Relaxed structures: amorphous Fe52B25Co13C10

A learned potential made each cell by melting and quenching, and DFT then relaxed it at 0 K.

A cell of the glass, with its volume free (25 B, 10 C, 13 Co and 52 Fe atoms), relaxed in r2SCAN:
100
Lattice="9.7475 0 0 0 9.7475 0 0 0 9.7475" pbc="T T T"
B 3.382 9.265 0.041
B 1.189 5.743 0.249
Fe 6.744 7.371 0.153
Fe 9.28 7.257 0.34
Fe 9.178 4.536 0.544
Fe 4.346 3.479 0.598
Fe 6.804 2.321 0.748
C 7.868 5.892 0.65
C 4.478 5.512 0.787
Fe 0.635 1.594 0.868
Co 1.5 8.99 1.024
Fe 5.468 9.426 1.049
B 9.224 9.387 1.127
Fe 3.109 1.243 1.163
Fe 6.395 4.809 1.21
C 8.674 2.733 1.313
Fe 1.985 3.859 1.465
B 4.992 1.637 1.61
Fe 2.818 6.421 1.57
Co 7.508 8.636 2.088
Fe 5.523 6.934 2.226
Fe 3.68 8.695 2.187
B 0.074 3.22 2.282
Fe 0.627 5.899 2.313
B 9.611 7.947 2.304
Co 8.408 1.149 2.377
B 6.349 0.879 2.548
B 3.728 2.757 2.467
Fe 8.004 6.258 2.575
B 0.433 0.054 2.675
B 2.198 0.242 2.71
Fe 4.249 4.904 2.78
Co 5.681 2.941 2.967
C 2.26 4.926 3.048
Fe 1.662 2.113 3.191
Fe 7.96 3.597 3.194
B 6.329 4.959 3.284
Fe 1.707 8.026 3.276
B 3.896 7.219 3.521
Fe 4.047 0.998 3.592
C 6.999 7.537 3.667
Fe 5.723 8.933 3.865
Fe 8.775 8.982 4.005
Fe 0.711 4.211 4.109
Fe 3.284 3.444 4.441
Fe 2.502 6.069 4.54
Fe 9.721 6.827 4.515
Fe 6.723 1.342 4.575
Co 9.235 1.96 4.644
Fe 1.394 0.257 4.7
Fe 5.444 6.385 4.674
Fe 5.836 3.982 5.106
Co 3.595 8.557 5.115
Fe 8.154 4.982 5.158
B 1.394 2.528 5.346
B 1.651 8.013 5.259
B 4.863 0.435 5.407
B 7.664 2.964 5.536
Co 7.41 7.408 5.539
C 9.148 0.31 5.606
B 0.488 5.429 5.929
B 7.853 9.254 5.946
Fe 3.149 1.382 6.045
C 4.153 3.455 6.145
Fe 2.152 4.336 6.451
Fe 4.302 5.385 6.527
B 6.52 5.555 6.545
Fe 0.058 8.334 6.519
Fe 5.497 2.105 6.642
Fe 9.581 3.471 6.601
B 8.872 6.47 6.55
B 2.029 9.146 6.749
Co 0.667 1.011 6.832
Fe 8.022 1.354 6.831
Fe 2.229 6.85 6.764
Fe 6.075 9.559 6.875
B 1.763 2.507 7.157
Co 7.213 3.71 7.378
Co 5.703 7.199 7.426
Fe 3.825 8.834 7.696
C 3.845 6.816 7.86
Co 7.93 8.141 7.883
Fe 3.616 3.108 8.017
Co 0.409 5.741 8.021
C 8.948 4.13 8.324
B 6.795 1.81 8.369
Fe 7.791 5.767 8.409
Co 2.301 0.898 8.604
B 5.689 3.112 8.714
Fe 5.411 5.156 8.7
Fe 1.183 3.52 8.821
B 5.801 8.811 8.759
Fe 0.064 9.495 8.764
Fe 2.936 5.357 8.931
Fe 1.884 7.716 8.892
Fe 4.905 1.109 9.005
Fe 8.765 2.317 8.964
Fe 7.562 0.11 9.582
C 2.576 2.587 9.708
Fe 4.38 7.387 9.68

A cell of the glass, with its volume free (25 B, 10 C, 13 Co and 52 Fe atoms), relaxed in r2SCAN:
100
Lattice="9.7657 0 0 0 9.7657 0 0 0 9.7657" pbc="T T T"
Fe 0.361 2.365 0.104
Fe 8.622 4.417 0.056
Co 4.127 7.203 0.092
B 2.66 8.745 0.112
C 5.215 4.593 0.301
C 2.324 2.888 0.639
Fe 3.367 4.778 0.732
Fe 6.529 8.061 0.74
Fe 6.718 1.101 0.793
Fe 1.639 7.145 0.908
B 7.557 6.105 1.041
Fe 4.401 9.451 1.071
B 9.71 8.027 1.458
Co 8.622 9.67 1.575
Co 5.529 5.882 1.701
Fe 5.325 3.196 1.753
B 9.181 3.346 1.828
Fe 9.54 5.857 1.917
Fe 3.283 2.02 2.041
Fe 1.349 3.79 1.957
C 1.88 5.575 1.967
C 5.058 7.846 2.008
Fe 1.746 9.349 1.965
C 5.155 1.226 2.121
Co 7.482 4.414 2.175
Co 3.363 7.085 2.53
Fe 7.863 7.43 2.638
Fe 6.295 9.451 2.929
Fe 0.128 1.423 3.064
Fe 7.51 2.033 3.126
Fe 3.495 4.719 3.118
C 2.133 1.068 3.162
Fe 3.817 9.543 3.383
Fe 0.198 8.261 3.534
B 8.249 9.648 3.592
Fe 9.379 4.237 3.73
Fe 5.718 4.177 3.768
Co 1.378 5.974 3.778
Fe 5.533 7.095 3.814
Co 5.059 1.77 4.014
Fe 1.968 2.772 4.039
B 2.277 7.986 3.981
C 7.549 3.767 4.059
B 9.132 6.387 4.078
B 3.093 6.382 4.564
B 3.98 3.448 4.69
Fe 1.937 0.19 4.791
B 5.403 9.409 4.783
B 2.55 4.615 4.982
Fe 7.77 7.978 5.007
Fe 7.309 5.451 5.055
Fe 9.429 0.157 5.315
Fe 7.038 0.838 5.275
Fe 3.972 8.035 5.35
Fe 8.806 2.798 5.407
Co 4.46 5.342 5.532
B 0.981 3.825 5.551
Fe 9.514 5.484 5.942
B 5.897 6.921 5.853
Fe 1.511 7.512 5.897
B 0.832 1.898 6.082
Fe 5.622 3.155 6.07
Co 4.361 0.812 6.19
Fe 2.807 2.771 6.268
C 7.397 2.316 6.513
C 7.953 9.233 6.67
Fe 6.006 8.888 6.792
Fe 2.116 5.217 6.912
B 6.001 5.412 6.881
C 3.015 8.302 6.934
Fe 1.751 0.059 7.118
Fe 7.53 6.909 7.267
Co 9.558 8.411 7.278
Fe 8.947 1.249 7.449
Fe 7.518 4.106 7.399
Fe 4.401 6.86 7.462
B 4.458 2.495 7.597
Fe 0.251 3.556 7.583
B 0.398 6.537 7.596
B 3.173 1.372 7.882
Fe 6.367 1.528 7.902
B 1.375 1.871 7.88
B 8.947 5.415 8.042
Fe 4.61 4.467 8.119
Fe 2.03 7.482 8.336
Co 3.899 9.238 8.339
Co 2.592 3.297 8.636
B 5.726 7.942 8.63
B 3.043 5.738 8.744
Fe 7.661 9.161 8.664
B 8.228 2.522 8.989
Fe 6.422 5.91 9.079
B 5.698 9.667 9.163
Fe 1.054 5.229 9.3
Co 6.5 3.382 9.479
Fe 8.953 7.078 9.469
Fe 0.469 9.284 9.489
B 8.628 0.928 9.568
Fe 4.549 1.832 9.573
Fe 2.326 0.99 9.676

A cell of the glass, with its volume free (25 B, 10 C, 13 Co and 52 Fe atoms), relaxed in r2SCAN:
100
Lattice="9.7884 0 0 0 9.7884 0 0 0 9.7884" pbc="T T T"
C 4.459 1.352 0.142
Fe 8.803 8.839 0.245
Fe 3.317 3.295 0.265
B 4.615 6.987 0.3
Fe 6.571 7.543 0.298
Co 6.453 0.455 0.356
Fe 2.184 0.731 0.522
B 8.946 4.258 0.637
Co 6.901 4.883 0.575
Fe 1.081 7.355 0.918
Fe 0.686 2.824 1.064
B 4.401 0.242 1.191
B 4.988 4.218 1.253
Fe 7.551 2.659 1.439
Fe 3.097 5.534 1.439
C 7.941 0.584 1.465
Fe 3.367 8.155 1.535
C 8.983 7.395 1.582
Fe 5.125 2.091 2.098
Fe 5.395 6.306 2.142
C 1.541 1.373 2.226
Fe 0.547 5.152 2.191
B 6.362 4.314 2.387
Fe 7.911 5.954 2.44
Fe 9.463 0.999 2.461
Co 2.549 3.077 2.476
Fe 7.82 8.713 2.51
Fe 5.405 8.994 2.615
B 2.014 6.834 2.773
Fe 1.367 9.123 2.835
Fe 3.303 0.666 2.872
Co 4.499 4.182 3.278
B 2.351 4.962 3.328
Fe 9.013 3.235 3.356
Fe 7.147 1.087 3.487
B 6.575 3.045 3.523
Fe 9.737 7.304 3.458
C 9.408 9.337 3.8
B 3.696 2.322 4.032
C 1.834 7.544 4.145
Fe 1.495 1.721 4.211
C 1.092 4.576 4.213
Fe 3.765 6.437 4.166
Fe 6.188 7.395 4.163
C 7.99 6.687 4.302
Fe 6.631 5.011 4.375
Fe 3.261 8.777 4.537
C 6.491 9.321 4.528
Fe 4.92 0.666 4.733
Fe 9.174 5.241 4.762
Fe 9.135 1.084 5.03
Fe 2.822 3.974 5.132
Co 8.204 8.533 5.071
B 4.73 4.871 5.244
Fe 5.252 2.879 5.331
Co 7.585 2.918 5.333
Fe 0.939 8.902 5.487
Co 0.515 3.313 5.625
Fe 1.345 6.358 5.703
B 5.276 6.445 5.84
Fe 2.995 1.669 5.993
Fe 7.432 6.396 6.209
Fe 5.534 8.569 6.197
C 3.856 9.632 6.264
Fe 7.11 0.661 6.398
B 0.923 1.361 6.402
B 8.35 4.285 6.392
B 9.365 7.6 6.488
Fe 3.615 5.546 6.833
Fe 6.047 4.645 6.946
Fe 3.084 7.855 6.95
B 6.214 2.572 7.21
Co 9 2.332 7.299
Fe 9.429 5.609 7.434
Fe 9.501 9.734 7.4
Co 4.914 0.926 7.451
Co 4.005 3.278 7.52
Fe 2.278 0.175 7.729
B 1.763 5.774 7.681
Co 5.411 7.028 7.909
Fe 7.864 7.882 7.923
Fe 1.604 2.576 8.228
Fe 0.773 7.599 8.183
B 6.154 9.079 8.217
B 7.138 1.696 8.379
B 7.705 0.083 8.465
Fe 7.725 3.919 8.457
B 2.833 4.632 8.516
B 7.063 5.947 8.476
B 3.497 1.641 8.72
B 9.631 3.403 8.959
Fe 2.955 6.712 9.086
Fe 4.877 5.102 9.158
Fe 4.342 8.915 9.191
B 0.769 9.501 9.191
Co 5.686 2.773 9.332
B 2.26 8.589 9.357
Co 1.074 4.927 9.466
Fe 9.001 1.382 9.569
Fe 8.801 6.259 9.779

A cell of the glass, with its volume free (25 B, 10 C, 13 Co and 52 Fe atoms), relaxed in r2SCAN:
100
Lattice="9.7945 0 0 0 9.7945 0 0 0 9.7945" pbc="T T T"
B 0.828 2.014 0.053
B 8.108 4.156 0.07
Co 5.561 9.494 0.05
Fe 1.624 0.095 0.193
B 3.664 0.593 0.324
B 4.136 6.259 0.275
B 9.375 0.781 0.453
Co 2.827 2.455 0.458
Fe 6.015 5.26 0.626
C 0.932 5.444 0.729
Fe 3.345 8.194 0.761
B 4.606 3.449 0.913
Fe 2.794 4.909 0.903
Fe 7.241 7.787 0.862
Co 6.665 2.898 1.042
Co 9.09 2.721 1.113
Co 8.937 5.891 1.079
B 5.302 7.285 1.099
Fe 9.525 8.561 1.139
Fe 7.474 0.65 1.589
B 1.313 2.35 1.746
B 7.734 4.504 1.799
Fe 4.894 1.436 1.873
Fe 1.357 6.724 2.106
B 1.552 8.882 2.059
Fe 0.724 4.242 2.28
Fe 2.628 0.823 2.361
Fe 4.106 6.195 2.504
Fe 0.056 0.742 2.593
B 8.902 7.186 2.565
Fe 5.517 8.651 2.712
C 6.549 2.047 2.779
Fe 3.192 3.307 2.778
Fe 5.586 4.072 2.799
Fe 6.854 6.37 2.805
C 2.472 5.103 3.044
Fe 7.861 8.776 3.203
Fe 7.963 3.265 3.327
Fe 3.073 8.383 3.323
C 4.197 0.299 3.368
B 1.473 2.275 3.5
Co 9.194 5.632 3.768
Fe 0.518 8.158 3.799
Fe 7.462 1.126 4.26
Fe 5.037 2.172 4.264
Fe 2.279 6.458 4.386
C 6.692 7.578 4.388
B 9.184 9.792 4.426
Fe 1.594 0.337 4.597
Fe 1.308 4.257 4.569
Co 4.003 4.682 4.64
C 4.419 9.408 4.568
Co 9.742 2.047 4.783
Fe 6.71 5.043 4.829
Fe 4.838 7.131 4.76
B 9.034 3.976 4.934
Fe 8.501 7.667 5.239
Fe 6.245 9.24 5.391
Fe 2.639 2.497 5.471
C 6.226 1.588 5.76
Fe 3.053 8.561 5.85
Fe 7.754 2.869 6.169
B 3.23 6.517 6.171
Co 8.725 5.407 6.263
Fe 1.011 6.7 6.293
Fe 8.826 0.316 6.416
Fe 4.31 0.974 6.421
C 2.314 0.539 6.517
B 0.903 1.296 6.491
Fe 5.36 3.249 6.497
Fe 0.422 3.373 6.724
Fe 6.658 6.962 6.656
Co 4.82 5.534 6.764
Fe 2.488 4.63 6.917
B 6.946 4.769 6.947
B 4.526 7.596 6.998
B 7.394 8.824 7.079
B 3.65 2.908 7.405
Fe 6.567 0.909 7.539
Co 8.946 7.703 7.533
Fe 1.108 9.027 7.498
B 0.274 5.294 7.694
B 5.707 8.822 7.654
B 8.646 4.058 7.911
Fe 2.113 1.887 8.096
Fe 3.632 9.308 8.216
B 6.011 5.316 8.309
Co 3.026 6.791 8.252
Fe 9.042 1.872 8.351
Fe 6.793 3.397 8.501
Fe 7.915 5.873 8.68
Fe 4.218 4.369 8.827
Co 5.403 7.155 8.823
Fe 4.83 1.964 8.978
C 2.058 8.267 9.013
Fe 8.087 9.459 9.027
Fe 0.777 6.741 9.12
Fe 0.626 4.063 9.276
C 8.765 7.489 9.434
B 6.894 1.425 9.478
